Relaxed structures from a DFT study of SiH2Cl2 adsorbed on hydroxylated rutile SnO2(110), with 4.7 terminal OH and 4.7 bridging OH per nm²

They can include metastable forms and reference structures, such as a clean host or a free molecule. Learned potentials proposed many of the starting structures, and made any amorphous part.

A slab (Cl2H26O108SiSn48), relaxed in r2SCAN+rVV10 with the first 90 atoms held:
185
Lattice="11.7086 0 0 4.0184 10.9974 0 0 0 36" pbc="T T F"
H 0.828 0.143 5.003
H 3.453 1.976 5.006
H 6.062 3.806 5
H 8.692 5.643 5.003
H 11.317 7.475 5.007
H 13.927 9.304 5.001
O 2.922 1.295 5.444
O 5.537 3.125 5.444
O 8.164 4.962 5.444
O 10.786 6.794 5.445
O 13.402 8.622 5.445
O 4.319 10.459 5.444
H 6.565 1.755 5.693
H 9.187 3.588 5.692
H 11.807 5.422 5.694
H 2.718 7.256 5.695
H 5.341 9.089 5.694
H 7.963 10.921 5.693
O 7.095 1.01 6.107
O 9.716 2.843 6.107
O 12.337 4.676 6.109
O 3.249 6.51 6.108
O 5.871 8.343 6.108
O 8.492 10.176 6.108
O 9.669 0.12 7.24
O 12.29 1.953 7.241
O 3.202 3.786 7.242
O 5.824 5.619 7.24
O 8.445 7.452 7.241
O 11.066 9.284 7.242
Sn 2.659 1.777 7.392
Sn 5.279 3.61 7.392
Sn 7.901 5.443 7.391
Sn 10.522 7.275 7.392
Sn 13.143 9.109 7.392
Sn 4.056 10.942 7.392
Sn 8.5 1.793 7.465
Sn 11.122 3.626 7.466
Sn 2.034 5.459 7.466
Sn 4.655 7.292 7.465
Sn 7.277 9.125 7.465
Sn 9.898 10.958 7.466
O 4.719 1.633 7.638
O 7.339 3.466 7.635
O 9.961 5.299 7.638
O 12.582 7.132 7.638
O 3.494 8.965 7.635
O 6.116 10.798 7.637
O 7.262 0.776 8.745
O 9.883 2.609 8.745
O 12.504 4.442 8.746
O 3.417 6.274 8.745
O 6.038 8.107 8.745
O 8.659 9.94 8.746
O 11.658 0.071 9.449
O 2.571 1.904 9.449
O 5.192 3.738 9.449
O 7.813 5.571 9.449
O 10.434 7.403 9.45
O 13.056 9.236 9.45
Sn 1.314 0.911 10.747
O 5.114 1.058 10.712
Sn 3.936 2.744 10.747
O 7.735 2.891 10.712
Sn 6.556 4.577 10.747
O 10.356 4.724 10.713
Sn 9.178 6.41 10.747
O 12.977 6.557 10.713
Sn 11.799 8.243 10.747
O 3.89 8.39 10.713
Sn 14.42 10.076 10.748
O 6.511 10.223 10.714
Sn 7.173 0.904 10.802
Sn 9.794 2.737 10.802
Sn 12.415 4.57 10.802
Sn 3.328 6.403 10.802
Sn 5.949 8.236 10.802
Sn 8.57 10.069 10.803
O 9.226 0.759 10.857
O 11.847 2.592 10.857
O 2.76 4.425 10.857
O 5.381 6.258 10.858
O 8.002 8.091 10.858
O 10.623 9.924 10.857
O 2.657 1.782 12.054
O 5.278 3.615 12.054
O 7.899 5.448 12.054
O 10.52 7.28 12.055
O 13.141 9.114 12.055
O 4.054 10.947 12.054
O 7.123 0.976 12.848
O 9.744 2.808 12.848
O 12.365 4.641 12.848
O 3.278 6.475 12.848
O 5.898 8.308 12.848
O 8.52 10.141 12.848
O 9.642 0.165 14.045
O 12.263 1.998 14.044
O 3.176 3.83 14.045
O 5.797 5.664 14.043
O 8.418 7.496 14.044
O 11.039 9.329 14.045
Sn 11.695 0.02 14.101
Sn 2.607 1.852 14.1
Sn 5.229 3.686 14.099
Sn 7.85 5.518 14.1
Sn 10.471 7.351 14.1
Sn 13.092 9.184 14.101
Sn 5.846 0.013 14.154
O 4.666 1.699 14.191
Sn 8.466 1.846 14.156
O 7.288 3.532 14.189
Sn 11.087 3.678 14.154
O 9.909 5.364 14.191
Sn 13.708 5.512 14.154
O 12.53 7.197 14.19
Sn 4.621 7.345 14.154
O 3.443 9.03 14.191
Sn 7.242 9.177 14.153
O 6.064 10.863 14.19
O 8.608 10.014 15.449
O 7.212 0.85 15.453
O 9.833 2.684 15.454
O 12.453 4.516 15.452
O 3.365 6.349 15.452
O 5.986 8.182 15.452
O 11.607 0.148 16.158
O 2.517 1.979 16.157
O 5.142 3.815 16.155
O 7.761 5.644 16.157
O 10.383 7.476 16.156
O 13.006 9.31 16.156
O 5.064 1.118 17.257
O 7.684 2.953 17.263
O 10.306 4.786 17.267
O 12.926 6.618 17.264
O 3.839 8.451 17.268
O 6.46 10.285 17.264
Sn 1.282 0.961 17.441
Sn 3.907 2.791 17.428
Sn 6.525 4.626 17.439
Sn 9.144 6.459 17.436
Sn 11.766 8.292 17.436
Sn 14.387 10.126 17.437
Sn 7.122 0.977 17.511
Sn 9.744 2.808 17.512
Sn 12.364 4.643 17.508
Sn 3.278 6.475 17.508
Sn 5.899 8.309 17.51
Sn 8.521 10.138 17.504
O 9.2 0.801 17.664
O 11.823 2.635 17.665
O 2.733 4.464 17.661
O 5.354 6.3 17.666
O 7.975 8.131 17.657
O 10.599 9.965 17.657
O 2.704 1.735 18.791
O 5.306 3.577 18.794
O 7.931 5.408 18.795
O 10.548 7.244 18.794
O 13.172 9.075 18.794
O 4.083 10.908 18.796
H 3.239 0.985 19.201
H 5.834 2.83 19.213
H 8.461 4.659 19.207
H 11.076 6.498 19.208
H 13.704 8.328 19.204
H 4.613 10.166 19.215
O 8.266 10.621 19.449
O 6.854 1.463 19.457
O 9.478 3.297 19.457
O 12.105 5.133 19.459
O 3.003 6.95 19.458
O 5.645 8.795 19.458
H 6.308 0.795 19.896
H 8.956 2.616 19.904
H 11.592 4.442 19.906
H 2.433 6.286 19.872
H 5.129 8.112 19.91
H 7.733 9.948 19.898
H 2.864 4.108 20.41
Cl 12.51 2.359 21.442
Si 2.586 3.341 21.631
Cl 4.103 1.994 21.903
H 2.507 4.189 22.833

A slab (Cl2H26O108SiSn48), relaxed in r2SCAN+rVV10 with the first 90 atoms held:
185
Lattice="11.7086 0 0 4.0184 10.9974 0 0 0 36" pbc="T T F"
H 0.828 0.143 5.003
H 3.453 1.976 5.006
H 6.062 3.806 5
H 8.692 5.643 5.003
H 11.317 7.475 5.007
H 13.927 9.304 5.001
O 2.922 1.295 5.444
O 5.537 3.125 5.444
O 8.164 4.962 5.444
O 10.786 6.794 5.445
O 13.402 8.622 5.445
O 4.319 10.459 5.444
H 6.565 1.755 5.693
H 9.187 3.588 5.692
H 11.807 5.422 5.694
H 2.718 7.256 5.695
H 5.341 9.089 5.694
H 7.963 10.921 5.693
O 7.095 1.01 6.107
O 9.716 2.843 6.107
O 12.337 4.676 6.109
O 3.249 6.51 6.108
O 5.871 8.343 6.108
O 8.492 10.176 6.108
O 9.669 0.12 7.24
O 12.29 1.953 7.241
O 3.202 3.786 7.242
O 5.824 5.619 7.24
O 8.445 7.452 7.241
O 11.066 9.284 7.242
Sn 2.659 1.777 7.392
Sn 5.279 3.61 7.392
Sn 7.901 5.443 7.391
Sn 10.522 7.275 7.392
Sn 13.143 9.109 7.392
Sn 4.056 10.942 7.392
Sn 8.5 1.793 7.465
Sn 11.122 3.626 7.466
Sn 2.034 5.459 7.466
Sn 4.655 7.292 7.465
Sn 7.277 9.125 7.465
Sn 9.898 10.958 7.466
O 4.719 1.633 7.638
O 7.339 3.466 7.635
O 9.961 5.299 7.638
O 12.582 7.132 7.638
O 3.494 8.965 7.635
O 6.116 10.798 7.637
O 7.262 0.776 8.745
O 9.883 2.609 8.745
O 12.504 4.442 8.746
O 3.417 6.274 8.745
O 6.038 8.107 8.745
O 8.659 9.94 8.746
O 11.658 0.071 9.449
O 2.571 1.904 9.449
O 5.192 3.738 9.449
O 7.813 5.571 9.449
O 10.434 7.403 9.45
O 13.056 9.236 9.45
Sn 1.314 0.911 10.747
O 5.114 1.058 10.712
Sn 3.936 2.744 10.747
O 7.735 2.891 10.712
Sn 6.556 4.577 10.747
O 10.356 4.724 10.713
Sn 9.178 6.41 10.747
O 12.977 6.557 10.713
Sn 11.799 8.243 10.747
O 3.89 8.39 10.713
Sn 14.42 10.076 10.748
O 6.511 10.223 10.714
Sn 7.173 0.904 10.802
Sn 9.794 2.737 10.802
Sn 12.415 4.57 10.802
Sn 3.328 6.403 10.802
Sn 5.949 8.236 10.802
Sn 8.57 10.069 10.803
O 9.226 0.759 10.857
O 11.847 2.592 10.857
O 2.76 4.425 10.857
O 5.381 6.258 10.858
O 8.002 8.091 10.858
O 10.623 9.924 10.857
O 2.657 1.782 12.054
O 5.278 3.615 12.054
O 7.899 5.448 12.054
O 10.52 7.28 12.055
O 13.141 9.114 12.055
O 4.054 10.947 12.054
O 7.123 0.977 12.847
O 9.744 2.809 12.848
O 12.365 4.642 12.849
O 3.276 6.475 12.848
O 5.899 8.308 12.848
O 8.52 10.141 12.848
O 9.642 0.165 14.046
O 12.262 1.998 14.043
O 3.175 3.831 14.044
O 5.796 5.664 14.044
O 8.418 7.497 14.044
O 11.038 9.329 14.044
Sn 11.695 0.021 14.1
Sn 2.607 1.853 14.1
Sn 5.228 3.686 14.099
Sn 7.85 5.519 14.099
Sn 10.471 7.351 14.102
Sn 13.091 9.184 14.1
Sn 5.844 0.013 14.153
O 4.666 1.699 14.191
Sn 8.466 1.847 14.154
O 7.287 3.532 14.188
Sn 11.087 3.68 14.155
O 9.909 5.365 14.191
Sn 13.707 5.511 14.157
O 12.529 7.197 14.191
Sn 4.62 7.345 14.154
O 3.442 9.031 14.191
Sn 7.242 9.178 14.155
O 6.063 10.864 14.189
O 7.211 0.848 15.449
O 9.831 2.686 15.453
O 12.451 4.516 15.456
O 3.364 6.35 15.453
O 5.987 8.182 15.45
O 8.608 10.017 15.453
O 11.608 0.15 16.157
O 2.516 1.98 16.157
O 5.14 3.813 16.154
O 7.765 5.645 16.154
O 10.384 7.477 16.16
O 13.001 9.309 16.157
O 5.067 1.122 17.269
O 7.678 2.952 17.251
O 10.308 4.787 17.279
O 12.925 6.618 17.267
O 3.839 8.451 17.261
O 6.46 10.287 17.261
Sn 1.281 0.962 17.442
Sn 3.903 2.794 17.433
Sn 6.523 4.629 17.432
Sn 9.144 6.461 17.439
Sn 11.766 8.291 17.441
Sn 14.388 10.122 17.43
Sn 7.124 0.975 17.503
Sn 9.739 2.813 17.51
Sn 12.367 4.64 17.516
Sn 3.277 6.476 17.511
Sn 5.9 8.308 17.506
Sn 8.519 10.143 17.512
O 9.202 0.801 17.656
O 11.814 2.633 17.677
O 2.735 4.466 17.656
O 5.355 6.301 17.657
O 7.977 8.134 17.659
O 10.598 9.966 17.665
O 2.692 1.747 18.791
O 5.307 3.581 18.792
O 7.925 5.412 18.79
O 10.55 7.242 18.799
O 13.172 9.081 18.796
O 4.089 10.891 18.79
H 3.218 1.002 19.211
H 5.837 2.839 19.207
H 8.457 4.659 19.198
H 11.075 6.5 19.219
H 13.706 8.342 19.217
H 4.627 10.141 19.198
O 5.647 8.803 19.449
O 6.887 1.465 19.457
O 9.406 3.278 19.456
O 12.133 5.13 19.464
O 3.02 6.96 19.457
O 8.258 10.627 19.459
H 8.778 2.632 19.815
H 6.367 0.786 19.91
H 2.482 6.284 19.895
H 5.11 8.141 19.907
H 7.721 9.953 19.899
H 11.686 4.423 19.95
H 9.647 0.722 20.469
Cl 12.138 1.903 21.398
Si 10.514 0.686 21.654
Cl 15.139 9.748 21.932
H 9.82 1.121 22.879

A slab (Cl2H26O108SiSn48), relaxed in r2SCAN+rVV10 with the first 90 atoms held:
185
Lattice="11.7086 0 0 4.0184 10.9974 0 0 0 36" pbc="T T F"
H 0.828 0.143 5.003
H 3.453 1.976 5.006
H 6.062 3.806 5
H 8.692 5.643 5.003
H 11.317 7.475 5.007
H 13.927 9.304 5.001
O 2.922 1.295 5.444
O 5.537 3.125 5.444
O 8.164 4.962 5.444
O 10.786 6.794 5.445
O 13.402 8.622 5.445
O 4.319 10.459 5.444
H 6.565 1.755 5.693
H 9.187 3.588 5.692
H 11.807 5.422 5.694
H 2.718 7.256 5.695
H 5.341 9.089 5.694
H 7.963 10.921 5.693
O 7.095 1.01 6.107
O 9.716 2.843 6.107
O 12.337 4.676 6.109
O 3.249 6.51 6.108
O 5.871 8.343 6.108
O 8.492 10.176 6.108
O 9.669 0.12 7.24
O 12.29 1.953 7.241
O 3.202 3.786 7.242
O 5.824 5.619 7.24
O 8.445 7.452 7.241
O 11.066 9.284 7.242
Sn 2.659 1.777 7.392
Sn 5.279 3.61 7.392
Sn 7.901 5.443 7.391
Sn 10.522 7.275 7.392
Sn 13.143 9.109 7.392
Sn 4.056 10.942 7.392
Sn 8.5 1.793 7.465
Sn 11.122 3.626 7.466
Sn 2.034 5.459 7.466
Sn 4.655 7.292 7.465
Sn 7.277 9.125 7.465
Sn 9.898 10.958 7.466
O 4.719 1.633 7.638
O 7.339 3.466 7.635
O 9.961 5.299 7.638
O 12.582 7.132 7.638
O 3.494 8.965 7.635
O 6.116 10.798 7.637
O 7.262 0.776 8.745
O 9.883 2.609 8.745
O 12.504 4.442 8.746
O 3.417 6.274 8.745
O 6.038 8.107 8.745
O 8.659 9.94 8.746
O 11.658 0.071 9.449
O 2.571 1.904 9.449
O 5.192 3.738 9.449
O 7.813 5.571 9.449
O 10.434 7.403 9.45
O 13.056 9.236 9.45
Sn 1.314 0.911 10.747
O 5.114 1.058 10.712
Sn 3.936 2.744 10.747
O 7.735 2.891 10.712
Sn 6.556 4.577 10.747
O 10.356 4.724 10.713
Sn 9.178 6.41 10.747
O 12.977 6.557 10.713
Sn 11.799 8.243 10.747
O 3.89 8.39 10.713
Sn 14.42 10.076 10.748
O 6.511 10.223 10.714
Sn 7.173 0.904 10.802
Sn 9.794 2.737 10.802
Sn 12.415 4.57 10.802
Sn 3.328 6.403 10.802
Sn 5.949 8.236 10.802
Sn 8.57 10.069 10.803
O 9.226 0.759 10.857
O 11.847 2.592 10.857
O 2.76 4.425 10.857
O 5.381 6.258 10.858
O 8.002 8.091 10.858
O 10.623 9.924 10.857
O 2.657 1.782 12.054
O 5.278 3.615 12.054
O 7.899 5.448 12.054
O 10.52 7.28 12.055
O 13.141 9.114 12.055
O 4.054 10.947 12.054
O 7.123 0.977 12.848
O 9.743 2.809 12.848
O 12.365 4.642 12.847
O 3.278 6.475 12.848
O 5.899 8.308 12.848
O 8.52 10.141 12.848
O 9.642 0.166 14.045
O 12.262 1.998 14.043
O 3.175 3.831 14.045
O 5.797 5.664 14.045
O 8.417 7.497 14.044
O 11.039 9.33 14.046
Sn 11.695 0.02 14.101
Sn 2.607 1.853 14.099
Sn 5.228 3.686 14.099
Sn 7.85 5.519 14.099
Sn 10.47 7.352 14.1
Sn 13.092 9.185 14.101
Sn 5.844 0.013 14.154
O 4.666 1.7 14.19
Sn 8.466 1.847 14.157
O 7.287 3.533 14.19
Sn 11.086 3.679 14.154
O 9.909 5.365 14.19
Sn 13.707 5.513 14.154
O 12.53 7.198 14.19
Sn 4.621 7.345 14.154
O 3.442 9.031 14.191
Sn 7.241 9.178 14.157
O 6.063 10.864 14.189
O 7.211 0.849 15.451
O 9.832 2.686 15.455
O 12.452 4.516 15.45
O 3.364 6.353 15.451
O 5.983 8.184 15.455
O 8.607 10.016 15.453
O 11.608 0.145 16.158
O 2.517 1.978 16.155
O 5.141 3.813 16.155
O 7.764 5.647 16.155
O 10.381 7.478 16.157
O 13.008 9.31 16.157
O 5.063 1.12 17.26
O 7.684 2.953 17.256
O 10.309 4.788 17.274
O 12.922 6.619 17.256
O 3.839 8.451 17.285
O 6.459 10.285 17.262
Sn 1.282 0.961 17.439
Sn 3.903 2.79 17.431
Sn 6.527 4.626 17.43
Sn 9.145 6.46 17.439
Sn 11.765 8.294 17.433
Sn 14.387 10.128 17.44
Sn 7.123 0.975 17.507
Sn 9.742 2.811 17.516
Sn 12.366 4.64 17.506
Sn 3.273 6.475 17.506
Sn 5.899 8.309 17.514
Sn 8.519 10.142 17.511
O 9.2 0.802 17.66
O 11.821 2.635 17.667
O 2.736 4.464 17.651
O 5.351 6.299 17.66
O 7.976 8.132 17.66
O 10.597 9.966 17.659
O 2.69 1.746 18.794
O 5.317 3.568 18.793
O 7.927 5.409 18.792
O 10.55 7.248 18.795
O 13.169 9.078 18.795
O 4.083 10.912 18.797
H 3.222 1 19.208
H 5.855 2.819 19.205
H 8.455 4.662 19.212
H 11.079 6.508 19.214
H 13.696 8.337 19.214
H 4.614 10.171 19.217
O 6.866 1.475 19.448
O 9.468 3.299 19.458
O 12.143 5.145 19.456
O 2.968 6.902 19.465
O 5.665 8.816 19.46
O 8.258 10.631 19.455
H 2.316 6.274 19.816
H 6.348 0.804 19.915
H 8.926 2.63 19.901
H 11.657 4.462 19.938
H 7.724 9.956 19.898
H 5.197 8.132 19.959
H 5.548 5.925 20.313
H 3.557 4.504 20.815
Si 4.768 5.177 21.306
Cl 6.01 3.743 22.094
Cl 4.226 6.486 22.784
